Relaxed surfaces of W14Ir15Os3 (P21/m)

Miller indices refer to the conventional cell with roughly a = 4.8 Å, b = 5.5 Å, c = 35.5 Å, beta = 90.1°. A slab's termination, or an adsorbate's site, needn't be the most stable one. Unless it was free, the lattice is the bulk crystal's, which may come from another functional.

A (001) slab (30 Ir, 6 Os and 28 W atoms), relaxed in RPBE:
64
Lattice="4.8674 0 0 0 5.5805 0 0 0 48.444" pbc="T T F"
Ir 4.102 4.185 7.424
Os 4.119 1.395 7.468
Os 1.559 2.809 7.479
Os 1.559 5.562 7.479
W 0.783 1.395 9.554
Ir 3.264 2.793 9.594
W 0.774 4.185 9.559
Ir 3.264 5.578 9.594
Ir 1.554 2.791 11.813
Ir 1.554 5.58 11.813
W 3.999 1.395 11.867
W 4 4.185 11.9
Ir 3.268 0.001 14.096
W 0.821 1.395 14.073
Ir 3.268 2.789 14.096
W 0.823 4.185 14.07
Ir 1.544 0 16.338
Ir 1.544 2.79 16.338
W 4.005 1.395 16.36
W 4.005 4.185 16.353
Ir 3.269 0 18.597
W 0.818 1.395 18.587
Ir 3.269 2.791 18.597
W 0.818 4.185 18.589
Ir 1.546 0 20.845
Ir 1.546 2.79 20.845
W 4.001 1.395 20.85
W 4.001 4.185 20.853
Ir 3.269 0 23.098
W 0.814 1.395 23.093
Ir 3.269 2.79 23.098
W 0.814 4.185 23.091
Ir 1.546 0 25.346
Ir 1.546 2.79 25.346
W 4 1.395 25.353
W 4.001 4.185 25.351
Ir 3.269 0 27.599
W 0.813 1.395 27.591
Ir 3.269 2.79 27.599
W 0.813 4.185 27.594
Ir 1.545 0 29.847
Ir 1.545 2.79 29.847
W 3.997 1.395 29.855
W 3.997 4.185 29.857
Ir 3.27 0 32.106
W 0.81 1.395 32.091
Ir 3.27 2.791 32.106
W 0.809 4.185 32.084
Ir 1.547 2.791 34.348
Ir 1.547 5.58 34.348
W 3.992 1.395 34.374
W 3.994 4.185 34.371
W 0.815 1.395 36.544
Ir 3.26 0.001 36.631
Ir 3.26 2.79 36.631
W 0.816 4.185 36.577
Ir 1.551 0.003 38.85
Ir 1.551 2.787 38.85
W 4.041 1.395 38.885
W 4.032 4.185 38.89
Os 3.256 0.018 40.965
Ir 0.712 1.395 41.02
Os 3.256 2.772 40.965
Os 0.695 4.185 40.976

A (001) slab with N added as an adsorbate (60 Ir, 1 N, 12 Os and 56 W atoms), relaxed in RPBE with the first 64 atoms held:
129
Lattice="4.8674 5.5805 0 -4.8674 5.5805 0 0 0 48.444" pbc="T T F"
Os -0.748 1.395 6.218
Os 1.559 2.809 6.229
Ir -0.765 4.185 6.174
Os -3.309 5.562 6.229
Os 1.559 5.562 6.229
Os -0.748 6.976 6.218
Os 1.559 8.389 6.229
Ir -0.765 9.766 6.174
W 0.783 1.395 8.304
Ir -1.604 2.793 8.344
W 0.774 4.185 8.309
Ir -1.604 5.578 8.344
Ir 3.264 5.578 8.344
W 0.783 6.976 8.304
Ir -1.604 8.374 8.344
W 0.774 9.766 8.309
W -0.869 1.395 10.617
Ir 1.554 2.791 10.563
Ir -3.313 5.58 10.563
Ir 1.554 5.58 10.563
W -0.869 6.976 10.617
Ir 1.554 8.371 10.563
W -0.867 4.185 10.65
W -0.867 9.766 10.65
W 0.821 1.395 12.823
Ir -1.599 2.789 12.846
W 0.823 4.185 12.82
Ir -1.599 5.582 12.846
Ir 3.268 5.582 12.846
W 0.821 6.976 12.823
Ir -1.599 8.37 12.846
W 0.823 9.766 12.82
W -0.862 1.395 15.11
Ir 1.544 2.79 15.088
W -0.863 4.185 15.103
Ir -3.323 5.581 15.088
Ir 1.544 5.581 15.088
W -0.862 6.976 15.11
Ir 1.544 8.371 15.088
W -0.863 9.766 15.103
W 0.818 1.395 17.337
Ir -1.598 2.791 17.347
W 0.818 4.185 17.339
Ir -1.598 5.58 17.347
Ir 3.269 5.58 17.347
W 0.818 6.976 17.337
Ir -1.598 8.371 17.347
W 0.818 9.766 17.339
W -0.866 1.395 19.6
Ir 1.546 2.79 19.595
W -0.866 4.185 19.603
Ir -3.322 5.581 19.595
Ir 1.546 5.581 19.595
W -0.866 6.976 19.6
Ir 1.546 8.371 19.595
W -0.866 9.766 19.603
W 0.814 1.395 21.843
Ir -1.599 2.79 21.848
W 0.814 4.185 21.841
Ir -1.599 5.581 21.848
Ir 3.269 5.581 21.848
W 0.814 6.976 21.843
Ir -1.599 8.371 21.848
W 0.814 9.766 21.841
W -0.863 1.395 24.103
Ir 1.549 2.79 24.097
W -0.863 4.185 24.102
Ir -3.319 5.58 24.098
Ir 1.549 5.58 24.097
W -0.863 6.976 24.103
Ir 1.549 8.371 24.098
W -0.863 9.766 24.102
W 0.817 1.395 26.344
W 0.817 4.185 26.347
W 0.817 6.976 26.344
W 0.817 9.766 26.348
Ir -1.594 2.79 26.352
Ir -1.594 5.58 26.352
Ir 3.273 5.58 26.351
Ir -1.595 8.371 26.351
W -0.863 1.395 28.61
Ir 1.553 2.79 28.602
W -0.863 4.185 28.611
Ir -3.314 5.581 28.601
Ir 1.553 5.581 28.602
W -0.863 6.976 28.61
Ir 1.553 8.371 28.601
W -0.863 9.766 28.609
W 0.815 1.395 30.844
W 0.816 4.185 30.837
W 0.815 6.976 30.844
W 0.815 9.766 30.839
Ir -1.591 2.791 30.863
Ir -1.591 5.58 30.863
Ir 3.277 5.58 30.863
Ir -1.59 8.371 30.863
W -0.866 1.394 33.128
Ir 1.555 2.791 33.105
W -0.867 4.185 33.128
Ir -3.314 5.58 33.104
Ir 1.555 5.58 33.105
W -0.866 6.977 33.128
Ir 1.553 8.371 33.104
W -0.864 9.766 33.129
W 0.823 1.395 35.306
W 0.824 4.185 35.322
W 0.823 6.976 35.306
W 0.82 9.766 35.331
Ir -1.6 2.786 35.394
Ir -1.6 5.585 35.394
Ir 3.265 5.577 35.401
Ir -1.602 8.374 35.401
W -0.796 1.39 37.632
Ir 1.572 2.787 37.625
W -0.837 4.185 37.627
Ir -3.297 5.586 37.617
Ir 1.572 5.584 37.625
W -0.796 6.981 37.632
Ir 1.571 8.365 37.617
W -0.823 9.766 37.641
Os -1.617 2.754 39.724
Os 0.632 4.185 39.732
Os -1.617 5.617 39.724
Ir 0.772 1.483 39.77
Os 3.189 5.635 39.782
Ir 0.772 6.887 39.77
Os -1.678 8.316 39.782
Os 0.837 9.766 39.76
N -0.795 9.766 40.797

A (001) slab with N added as an adsorbate (60 Ir, 1 N, 12 Os and 56 W atoms), relaxed in RPBE with the first 64 atoms held:
129
Lattice="4.8674 5.5805 0 -4.8674 5.5805 0 0 0 48.444" pbc="T T F"
Os -0.748 1.395 6.218
Os 1.559 2.809 6.229
Ir -0.765 4.185 6.174
Os -3.309 5.562 6.229
Os 1.559 5.562 6.229
Os -0.748 6.976 6.218
Os 1.559 8.389 6.229
Ir -0.765 9.766 6.174
W 0.783 1.395 8.304
Ir -1.604 2.793 8.344
W 0.774 4.185 8.309
Ir -1.604 5.578 8.344
Ir 3.264 5.578 8.344
W 0.783 6.976 8.304
Ir -1.604 8.374 8.344
W 0.774 9.766 8.309
W -0.869 1.395 10.617
Ir 1.554 2.791 10.563
Ir -3.313 5.58 10.563
Ir 1.554 5.58 10.563
W -0.869 6.976 10.617
Ir 1.554 8.371 10.563
W -0.867 4.185 10.65
W -0.867 9.766 10.65
W 0.821 1.395 12.823
Ir -1.599 2.789 12.846
W 0.823 4.185 12.82
Ir -1.599 5.582 12.846
Ir 3.268 5.582 12.846
W 0.821 6.976 12.823
Ir -1.599 8.37 12.846
W 0.823 9.766 12.82
W -0.862 1.395 15.11
Ir 1.544 2.79 15.088
W -0.863 4.185 15.103
Ir -3.323 5.581 15.088
Ir 1.544 5.581 15.088
W -0.862 6.976 15.11
Ir 1.544 8.371 15.088
W -0.863 9.766 15.103
W 0.818 1.395 17.337
Ir -1.598 2.791 17.347
W 0.818 4.185 17.339
Ir -1.598 5.58 17.347
Ir 3.269 5.58 17.347
W 0.818 6.976 17.337
Ir -1.598 8.371 17.347
W 0.818 9.766 17.339
W -0.866 1.395 19.6
Ir 1.546 2.79 19.595
W -0.866 4.185 19.603
Ir -3.322 5.581 19.595
Ir 1.546 5.581 19.595
W -0.866 6.976 19.6
Ir 1.546 8.371 19.595
W -0.866 9.766 19.603
W 0.814 1.395 21.843
Ir -1.599 2.79 21.848
W 0.814 4.185 21.841
Ir -1.599 5.581 21.848
Ir 3.269 5.581 21.848
W 0.814 6.976 21.843
Ir -1.599 8.371 21.848
W 0.814 9.766 21.841
W -0.866 1.395 24.106
Ir 1.547 2.79 24.099
W -0.865 4.185 24.103
Ir -3.32 5.58 24.099
Ir 1.547 5.58 24.098
W -0.866 6.976 24.105
Ir 1.547 8.371 24.098
W -0.865 9.766 24.103
W 0.813 1.395 26.347
W 0.813 4.186 26.348
W 0.813 6.976 26.346
W 0.813 9.766 26.348
Ir -1.599 2.79 26.353
Ir -1.598 5.58 26.354
Ir 3.269 5.58 26.353
Ir -1.598 8.371 26.354
W -0.869 1.395 28.609
Ir 1.548 2.79 28.604
W -0.869 4.185 28.616
Ir -3.32 5.581 28.604
Ir 1.547 5.581 28.604
W -0.868 6.976 28.611
Ir 1.547 8.37 28.604
W -0.869 9.766 28.616
W 0.809 1.395 30.845
W 0.807 4.185 30.843
W 0.808 6.976 30.846
W 0.807 9.766 30.843
Ir -1.599 2.79 30.867
Ir -1.6 5.58 30.867
Ir 3.268 5.581 30.867
Ir -1.6 8.371 30.867
W -0.874 1.395 33.138
Ir 1.544 2.791 33.108
W -0.874 4.186 33.125
Ir -3.323 5.58 33.108
Ir 1.546 5.58 33.109
W -0.883 6.976 33.138
Ir 1.546 8.371 33.109
W -0.874 9.766 33.125
W 0.808 1.395 35.313
W 0.817 4.185 35.335
W 0.809 6.976 35.295
W 0.817 9.766 35.335
Ir -1.612 2.787 35.402
Ir -1.616 5.577 35.404
Ir 3.255 5.584 35.402
Ir -1.616 8.374 35.404
W -0.837 1.395 37.629
Ir 1.558 2.782 37.638
W -0.814 4.181 37.64
Ir -3.309 5.589 37.638
Ir 1.568 5.588 37.624
W -0.839 6.976 37.633
Ir 1.568 8.363 37.624
W -0.814 9.771 37.64
Os 0.762 4.271 39.733
Os -1.623 5.55 39.732
Os -1.623 8.401 39.732
Os 0.762 9.68 39.733
Ir 0.796 1.395 39.821
Os -1.709 2.841 39.793
Os 3.159 5.53 39.793
Ir 0.634 6.976 39.777
N -0.906 1.395 40.842

A (001) slab with O added as an adsorbate (60 Ir, 1 O, 12 Os and 56 W atoms), relaxed in RPBE with the first 64 atoms held:
129
Lattice="4.8674 5.5805 0 -4.8674 5.5805 0 0 0 48.444" pbc="T T F"
Os -0.748 1.395 6.218
Os 1.559 2.809 6.229
Ir -0.765 4.185 6.174
Os -3.309 5.562 6.229
Os 1.559 5.562 6.229
Os -0.748 6.976 6.218
Os 1.559 8.389 6.229
Ir -0.765 9.766 6.174
W 0.783 1.395 8.304
Ir -1.604 2.793 8.344
W 0.774 4.185 8.309
Ir -1.604 5.578 8.344
Ir 3.264 5.578 8.344
W 0.783 6.976 8.304
Ir -1.604 8.374 8.344
W 0.774 9.766 8.309
W -0.869 1.395 10.617
Ir 1.554 2.791 10.563
Ir -3.313 5.58 10.563
Ir 1.554 5.58 10.563
W -0.869 6.976 10.617
Ir 1.554 8.371 10.563
W -0.867 4.185 10.65
W -0.867 9.766 10.65
W 0.821 1.395 12.823
Ir -1.599 2.789 12.846
W 0.823 4.185 12.82
Ir -1.599 5.582 12.846
Ir 3.268 5.582 12.846
W 0.821 6.976 12.823
Ir -1.599 8.37 12.846
W 0.823 9.766 12.82
W -0.862 1.395 15.11
Ir 1.544 2.79 15.088
W -0.863 4.185 15.103
Ir -3.323 5.581 15.088
Ir 1.544 5.581 15.088
W -0.862 6.976 15.11
Ir 1.544 8.371 15.088
W -0.863 9.766 15.103
W 0.818 1.395 17.337
Ir -1.598 2.791 17.347
W 0.818 4.185 17.339
Ir -1.598 5.58 17.347
Ir 3.269 5.58 17.347
W 0.818 6.976 17.337
Ir -1.598 8.371 17.347
W 0.818 9.766 17.339
W -0.866 1.395 19.6
Ir 1.546 2.79 19.595
W -0.866 4.185 19.603
Ir -3.322 5.581 19.595
Ir 1.546 5.581 19.595
W -0.866 6.976 19.6
Ir 1.546 8.371 19.595
W -0.866 9.766 19.603
W 0.814 1.395 21.843
Ir -1.599 2.79 21.848
W 0.814 4.185 21.841
Ir -1.599 5.581 21.848
Ir 3.269 5.581 21.848
W 0.814 6.976 21.843
Ir -1.599 8.371 21.848
W 0.814 9.766 21.841
W -0.868 1.395 24.106
Ir 1.545 2.79 24.099
W -0.868 4.185 24.104
Ir -3.323 5.58 24.099
Ir 1.545 5.58 24.099
W -0.868 6.976 24.106
Ir 1.544 8.371 24.099
W -0.868 9.766 24.104
W 0.808 1.395 26.346
W 0.808 4.185 26.348
W 0.808 6.976 26.346
W 0.808 9.766 26.35
Ir -1.604 2.79 26.355
Ir -1.604 5.58 26.355
Ir 3.263 5.58 26.354
Ir -1.604 8.371 26.354
W -0.877 1.395 28.614
Ir 1.539 2.79 28.605
W -0.876 4.185 28.616
Ir -3.327 5.581 28.605
Ir 1.539 5.581 28.605
W -0.877 6.976 28.614
Ir 1.54 8.37 28.605
W -0.876 9.766 28.614
W 0.798 1.395 30.848
W 0.797 4.185 30.842
W 0.798 6.976 30.848
W 0.797 9.766 30.84
Ir -1.61 2.791 30.868
Ir -1.61 5.58 30.868
Ir 3.258 5.58 30.868
Ir -1.609 8.371 30.868
W -0.888 1.394 33.134
Ir 1.534 2.791 33.109
W -0.889 4.185 33.133
Ir -3.335 5.58 33.111
Ir 1.534 5.58 33.109
W -0.888 6.977 33.134
Ir 1.532 8.371 33.111
W -0.888 9.766 33.135
W 0.799 1.395 35.312
W 0.802 4.185 35.331
W 0.799 6.976 35.312
W 0.794 9.766 35.332
Ir -1.627 2.785 35.399
Ir -1.627 5.586 35.399
Ir 3.24 5.576 35.406
Ir -1.627 8.375 35.406
W -0.828 1.384 37.64
Ir 1.547 2.789 37.626
W -0.864 4.185 37.629
Ir -3.327 5.58 37.626
Ir 1.547 5.582 37.626
W -0.828 6.987 37.64
Ir 1.541 8.372 37.626
W -0.851 9.766 37.654
Os -1.656 2.742 39.726
Os 0.598 4.185 39.735
Os -1.656 5.629 39.726
Ir 0.742 1.464 39.775
Os 3.157 5.648 39.793
Ir 0.742 6.906 39.775
Os -1.71 8.303 39.793
Os 0.806 9.766 39.763
O -0.841 9.766 40.926

A (001) slab with O added as an adsorbate (60 Ir, 1 O, 12 Os and 56 W atoms), relaxed in RPBE with the first 64 atoms held:
129
Lattice="4.8674 5.5805 0 -4.8674 5.5805 0 0 0 48.444" pbc="T T F"
Os -0.748 1.395 6.218
Os 1.559 2.809 6.229
Ir -0.765 4.185 6.174
Os -3.309 5.562 6.229
Os 1.559 5.562 6.229
Os -0.748 6.976 6.218
Os 1.559 8.389 6.229
Ir -0.765 9.766 6.174
W 0.783 1.395 8.304
Ir -1.604 2.793 8.344
W 0.774 4.185 8.309
Ir -1.604 5.578 8.344
Ir 3.264 5.578 8.344
W 0.783 6.976 8.304
Ir -1.604 8.374 8.344
W 0.774 9.766 8.309
W -0.869 1.395 10.617
Ir 1.554 2.791 10.563
Ir -3.313 5.58 10.563
Ir 1.554 5.58 10.563
W -0.869 6.976 10.617
Ir 1.554 8.371 10.563
W -0.867 4.185 10.65
W -0.867 9.766 10.65
W 0.821 1.395 12.823
Ir -1.599 2.789 12.846
W 0.823 4.185 12.82
Ir -1.599 5.582 12.846
Ir 3.268 5.582 12.846
W 0.821 6.976 12.823
Ir -1.599 8.37 12.846
W 0.823 9.766 12.82
W -0.862 1.395 15.11
Ir 1.544 2.79 15.088
W -0.863 4.185 15.103
Ir -3.323 5.581 15.088
Ir 1.544 5.581 15.088
W -0.862 6.976 15.11
Ir 1.544 8.371 15.088
W -0.863 9.766 15.103
W 0.818 1.395 17.337
Ir -1.598 2.791 17.347
W 0.818 4.185 17.339
Ir -1.598 5.58 17.347
Ir 3.269 5.58 17.347
W 0.818 6.976 17.337
Ir -1.598 8.371 17.347
W 0.818 9.766 17.339
W -0.866 1.395 19.6
Ir 1.546 2.79 19.595
W -0.866 4.185 19.603
Ir -3.322 5.581 19.595
Ir 1.546 5.581 19.595
W -0.866 6.976 19.6
Ir 1.546 8.371 19.595
W -0.866 9.766 19.603
W 0.814 1.395 21.843
Ir -1.599 2.79 21.848
W 0.814 4.185 21.841
Ir -1.599 5.581 21.848
Ir 3.269 5.581 21.848
W 0.814 6.976 21.843
Ir -1.599 8.371 21.848
W 0.814 9.766 21.841
W -0.865 1.394 24.104
Ir 1.548 2.789 24.098
W -0.865 4.184 24.102
Ir -3.32 5.579 24.097
Ir 1.548 5.579 24.098
W -0.865 6.975 24.104
Ir 1.548 8.37 24.098
W -0.865 9.765 24.102
W 0.815 1.393 26.345
W 0.815 4.183 26.347
W 0.815 6.973 26.344
W 0.815 9.764 26.347
Ir -1.597 2.788 26.352
Ir -1.598 5.578 26.352
Ir 3.27 5.578 26.352
Ir -1.597 8.369 26.352
W -0.866 1.392 28.61
Ir 1.55 2.787 28.602
W -0.866 4.182 28.61
Ir -3.317 5.578 28.602
Ir 1.549 5.578 28.604
W -0.866 6.972 28.608
Ir 1.55 8.368 28.602
W -0.866 9.763 28.612
W 0.813 1.391 30.844
W 0.813 4.181 30.843
W 0.814 6.972 30.848
W 0.813 9.762 30.838
Ir -1.595 2.785 30.862
Ir -1.594 5.576 30.863
Ir 3.273 5.576 30.865
Ir -1.595 8.367 30.862
W -0.87 1.392 33.135
Ir 1.552 2.785 33.109
W -0.872 4.181 33.123
Ir -3.32 5.574 33.103
Ir 1.551 5.575 33.106
W -0.872 6.968 33.127
Ir 1.552 8.367 33.11
W -0.867 9.757 33.131
W 0.816 1.391 35.313
W 0.813 4.183 35.328
W 0.815 6.967 35.302
W 0.82 9.759 35.342
Ir -1.606 2.786 35.393
Ir -1.606 5.576 35.386
Ir 3.269 5.577 35.39
Ir -1.604 8.365 35.388
W -0.85 1.389 37.65
Ir 1.544 2.793 37.618
Ir -3.319 5.576 37.6
Ir 1.552 5.576 37.556
Ir 1.545 8.355 37.636
W -0.853 9.765 37.646
W -0.83 4.188 37.664
W -0.822 6.97 37.657
Os -1.582 2.817 39.724
Os -1.688 5.586 39.721
Os -1.6 8.313 39.712
Os 0.691 9.764 39.733
Ir 0.711 1.397 39.771
Os 0.721 4.064 39.792
Os 3.336 5.573 39.826
Ir 0.719 7.099 39.843
O 1.578 5.512 40.9
